Relaxed structures from a DFT study of MoO(HCl)(NH2)Cl2 adsorbed on Mo/N-terminated β-Mo2N(001)

They can include metastable forms and reference structures, such as a clean host or a free molecule. Learned potentials proposed many of the starting structures, and made any amorphous part.

A slab (Cl3H3Mo73N37O), relaxed in rev-vdW-DF2 with the first 72 atoms held:
117
Lattice="12.0037 0 0 -3.0009 9.0027 0 0 0 27.5" pbc="T T F"
Mo 1.511 1.5 6
Mo 7.512 1.5 6
Mo -1.49 4.501 6
Mo 4.511 4.501 6
Mo 1.51 7.502 6
Mo 7.512 7.502 6
N 0.01 0 6.094
N 6.012 0 6.094
N 3.011 3.001 6.094
N 9.013 3.001 6.094
N 0.01 6.002 6.094
N 6.012 6.002 6.094
Mo 4.511 1.5 6.189
Mo 10.513 1.5 6.189
Mo 1.511 4.501 6.189
Mo 7.512 4.501 6.189
Mo -1.49 7.502 6.189
Mo 4.511 7.502 6.189
Mo 3.011 0 7.997
Mo 9.013 0 7.997
Mo 0.01 3.001 7.997
Mo 6.012 3.001 7.997
Mo 3.011 6.002 7.997
Mo 9.013 6.002 7.997
N 1.511 1.5 8.091
N 7.512 1.5 8.091
N -1.49 4.501 8.091
N 4.511 4.501 8.091
N 1.51 7.502 8.091
N 7.512 7.502 8.091
Mo 0.01 0 8.185
Mo 6.012 0 8.185
Mo 3.011 3.001 8.185
Mo 9.013 3.001 8.185
Mo 0.01 6.002 8.185
Mo 6.012 6.002 8.185
Mo 4.511 1.5 9.993
Mo 10.513 1.5 9.993
Mo 1.511 4.501 9.993
Mo 7.512 4.501 9.993
Mo -1.49 7.502 9.993
Mo 4.511 7.502 9.993
N 3.011 0 10.088
N 9.013 0 10.088
N 0.01 3.001 10.088
N 6.012 3.001 10.088
N 3.011 6.002 10.088
N 9.013 6.002 10.088
Mo 1.511 1.5 10.182
Mo 7.512 1.5 10.182
Mo -1.49 4.501 10.182
Mo 4.511 4.501 10.182
Mo 1.51 7.502 10.182
Mo 7.512 7.502 10.182
Mo 0.01 0 11.99
Mo 6.012 0 11.99
Mo 3.011 3.001 11.99
Mo 9.013 3.001 11.99
Mo 0.01 6.002 11.99
Mo 6.012 6.002 11.99
N 4.511 1.5 12.084
N 10.513 1.5 12.084
N 1.511 4.501 12.084
N 7.512 4.501 12.084
N -1.49 7.502 12.084
N 4.511 7.502 12.084
Mo 3.011 0 12.178
Mo 9.013 0 12.178
Mo 0.01 3.001 12.178
Mo 6.012 3.001 12.178
Mo 3.011 6.002 12.178
Mo 9.013 6.002 12.178
N 3.011 3 14.027
N -0.001 6.009 14.039
N -0.003 0.018 14.05
Mo 1.528 1.519 14.147
N 9.008 3.004 14.051
Mo -1.491 4.522 14.118
N 6.007 6.002 14.056
Mo 1.511 7.474 14.142
N 3.02 8.989 14.051
Mo 7.522 1.494 14.155
Mo 1.513 4.502 14.238
Mo 4.48 4.493 14.162
Mo -1.494 7.526 14.248
Mo 7.503 7.508 14.159
Mo 4.507 1.481 14.255
Mo 10.473 1.47 14.251
Mo 7.517 4.511 14.262
Mo 4.543 7.525 14.252
Mo 6.021 0.041 16.042
Mo 9.016 0.003 15.971
Mo 6.033 3.003 15.967
Mo 8.972 2.985 16.046
Mo 9.002 6 15.971
Mo 0.015 9.002 15.96
Mo 9.005 8.972 16.04
Mo 0.035 3.037 16.097
Mo 2.953 3.059 16.145
Mo 0.069 5.973 16.111
Mo 2.996 5.977 16.096
Mo 6.048 6.014 16.051
N 10.444 4.519 16.217
N 1.523 7.559 16.243
N 1.521 1.44 16.267
N 4.584 4.477 16.262
N 7.524 1.486 16.357
N 7.504 7.516 16.356
O 0.109 3.1 18.094
Mo 1.421 4.463 18.061
N 2.974 3.035 18.251
Cl -0.233 6.232 18.541
Cl 3.165 6.127 18.575
H 2.673 2.182 18.734
H 3.814 3.396 18.712
H 0.174 3.11 19.721
Cl 0.868 3.71 20.725

A slab (Cl3H3Mo73N37O), relaxed in rev-vdW-DF2 with the first 72 atoms held:
117
Lattice="12.0037 0 0 -3.0009 9.0027 0 0 0 27.5" pbc="T T F"
Mo 1.511 1.5 6
Mo 7.512 1.5 6
Mo -1.49 4.501 6
Mo 4.511 4.501 6
Mo 1.51 7.502 6
Mo 7.512 7.502 6
N 0.01 0 6.094
N 6.012 0 6.094
N 3.011 3.001 6.094
N 9.013 3.001 6.094
N 0.01 6.002 6.094
N 6.012 6.002 6.094
Mo 4.511 1.5 6.189
Mo 10.513 1.5 6.189
Mo 1.511 4.501 6.189
Mo 7.512 4.501 6.189
Mo -1.49 7.502 6.189
Mo 4.511 7.502 6.189
Mo 3.011 0 7.997
Mo 9.013 0 7.997
Mo 0.01 3.001 7.997
Mo 6.012 3.001 7.997
Mo 3.011 6.002 7.997
Mo 9.013 6.002 7.997
N 1.511 1.5 8.091
N 7.512 1.5 8.091
N -1.49 4.501 8.091
N 4.511 4.501 8.091
N 1.51 7.502 8.091
N 7.512 7.502 8.091
Mo 0.01 0 8.185
Mo 6.012 0 8.185
Mo 3.011 3.001 8.185
Mo 9.013 3.001 8.185
Mo 0.01 6.002 8.185
Mo 6.012 6.002 8.185
Mo 4.511 1.5 9.993
Mo 10.513 1.5 9.993
Mo 1.511 4.501 9.993
Mo 7.512 4.501 9.993
Mo -1.49 7.502 9.993
Mo 4.511 7.502 9.993
N 3.011 0 10.088
N 9.013 0 10.088
N 0.01 3.001 10.088
N 6.012 3.001 10.088
N 3.011 6.002 10.088
N 9.013 6.002 10.088
Mo 1.511 1.5 10.182
Mo 7.512 1.5 10.182
Mo -1.49 4.501 10.182
Mo 4.511 4.501 10.182
Mo 1.51 7.502 10.182
Mo 7.512 7.502 10.182
Mo 0.01 0 11.99
Mo 6.012 0 11.99
Mo 3.011 3.001 11.99
Mo 9.013 3.001 11.99
Mo 0.01 6.002 11.99
Mo 6.012 6.002 11.99
N 4.511 1.5 12.084
N 10.513 1.5 12.084
N 1.511 4.501 12.084
N 7.512 4.501 12.084
N -1.49 7.502 12.084
N 4.511 7.502 12.084
Mo 3.011 0 12.178
Mo 9.013 0 12.178
Mo 0.01 3.001 12.178
Mo 6.012 3.001 12.178
Mo 3.011 6.002 12.178
Mo 9.013 6.002 12.178
N 0.008 0.003 14.03
N 3.025 2.988 14.047
N 9.005 3.014 14.05
Mo 1.501 1.476 14.136
N 0.017 5.993 14.051
N 6.011 6.007 14.052
Mo 1.489 7.49 14.138
Mo 7.524 7.524 14.143
N 3.01 9.001 14.052
Mo 4.545 1.522 14.248
Mo 7.507 1.501 14.155
Mo -1.476 4.52 14.154
Mo 4.517 4.499 14.155
Mo 7.478 4.472 14.25
Mo -1.487 7.519 14.249
Mo 10.52 1.517 14.255
Mo 1.516 4.48 14.253
Mo 4.512 7.503 14.258
Mo 6.057 0.007 16.046
Mo 9.005 2.947 16.038
Mo 0.01 2.999 15.969
Mo 3.02 3.033 16.036
Mo 6.024 3.005 15.969
Mo 3.028 6.007 15.971
Mo 5.961 5.975 16.046
Mo 6.005 8.993 15.976
Mo -0.055 6.041 16.129
Mo 9.035 6.03 16.077
Mo 0.002 8.981 16.07
N 1.513 1.55 16.242
N 1.579 7.481 16.231
Mo -2.933 8.945 16.164
N 10.499 4.434 16.267
N 7.443 7.499 16.253
N 7.505 1.504 16.358
N 4.516 4.479 16.358
Mo -1.535 7.574 18.069
N 9.046 6.03 18.195
O -2.875 8.845 18.163
Cl 3.246 0.19 18.516
H 9.379 5.162 18.627
Cl 0.151 5.787 18.617
H 8.175 6.321 18.651
Cl -1.757 7.584 20.941
H -0.751 6.766 21.005

A slab (Cl3H3Mo73N37O), relaxed in rev-vdW-DF2 with the first 72 atoms held:
117
Lattice="12.0037 0 0 -3.0009 9.0027 0 0 0 27.5" pbc="T T F"
Mo 1.511 1.5 6
Mo 7.512 1.5 6
Mo -1.49 4.501 6
Mo 4.511 4.501 6
Mo 1.51 7.502 6
Mo 7.512 7.502 6
N 0.01 0 6.094
N 6.012 0 6.094
N 3.011 3.001 6.094
N 9.013 3.001 6.094
N 0.01 6.002 6.094
N 6.012 6.002 6.094
Mo 4.511 1.5 6.189
Mo 10.513 1.5 6.189
Mo 1.511 4.501 6.189
Mo 7.512 4.501 6.189
Mo -1.49 7.502 6.189
Mo 4.511 7.502 6.189
Mo 3.011 0 7.997
Mo 9.013 0 7.997
Mo 0.01 3.001 7.997
Mo 6.012 3.001 7.997
Mo 3.011 6.002 7.997
Mo 9.013 6.002 7.997
N 1.511 1.5 8.091
N 7.512 1.5 8.091
N -1.49 4.501 8.091
N 4.511 4.501 8.091
N 1.51 7.502 8.091
N 7.512 7.502 8.091
Mo 0.01 0 8.185
Mo 6.012 0 8.185
Mo 3.011 3.001 8.185
Mo 9.013 3.001 8.185
Mo 0.01 6.002 8.185
Mo 6.012 6.002 8.185
Mo 4.511 1.5 9.993
Mo 10.513 1.5 9.993
Mo 1.511 4.501 9.993
Mo 7.512 4.501 9.993
Mo -1.49 7.502 9.993
Mo 4.511 7.502 9.993
N 3.011 0 10.088
N 9.013 0 10.088
N 0.01 3.001 10.088
N 6.012 3.001 10.088
N 3.011 6.002 10.088
N 9.013 6.002 10.088
Mo 1.511 1.5 10.182
Mo 7.512 1.5 10.182
Mo -1.49 4.501 10.182
Mo 4.511 4.501 10.182
Mo 1.51 7.502 10.182
Mo 7.512 7.502 10.182
Mo 0.01 0 11.99
Mo 6.012 0 11.99
Mo 3.011 3.001 11.99
Mo 9.013 3.001 11.99
Mo 0.01 6.002 11.99
Mo 6.012 6.002 11.99
N 4.511 1.5 12.084
N 10.513 1.5 12.084
N 1.511 4.501 12.084
N 7.512 4.501 12.084
N -1.49 7.502 12.084
N 4.511 7.502 12.084
Mo 3.011 0 12.178
Mo 9.013 0 12.178
Mo 0.01 3.001 12.178
Mo 6.012 3.001 12.178
Mo 3.011 6.002 12.178
Mo 9.013 6.002 12.178
N -0.001 0.006 14.041
N 0.01 6.001 14.027
Mo 1.512 1.47 14.149
N 3.019 2.987 14.053
N 9 3.019 14.05
Mo -1.472 4.519 14.147
N 6.008 6.004 14.05
Mo 7.512 7.522 14.117
N 3.006 9.002 14.057
Mo 7.504 1.507 14.159
Mo 10.51 1.525 14.248
Mo 4.523 4.494 14.154
Mo -1.485 7.506 14.238
Mo 1.478 7.494 14.166
Mo 4.542 1.522 14.254
Mo 1.506 4.483 14.254
Mo 7.471 4.469 14.251
Mo 4.516 7.512 14.262
Mo 0.016 3.001 15.96
Mo 3.02 3.045 16.042
Mo 6.014 3.003 15.972
Mo 9.003 2.971 16.04
Mo 3.032 6.005 15.968
Mo 5.97 5.986 16.046
Mo 6.002 9 15.97
Mo 6.05 0.013 16.051
Mo 9.039 6.038 16.093
Mo -0.049 6.061 16.143
Mo -2.928 8.974 16.111
Mo -0.004 8.98 16.097
N 7.445 7.52 16.217
N 1.526 1.557 16.251
N -1.478 4.44 16.267
N 1.583 7.48 16.266
N 7.504 1.514 16.356
N 4.523 4.488 16.357
O 9.131 6.115 18.096
Mo -1.605 7.441 18.07
N -0.029 6.035 18.252
Cl 3.174 0.131 18.598
Cl 11.771 0.232 18.55
H -0.32 5.174 18.727
H 0.818 6.396 18.701
Cl -1.647 7.22 20.941
H -0.863 8.251 21.02
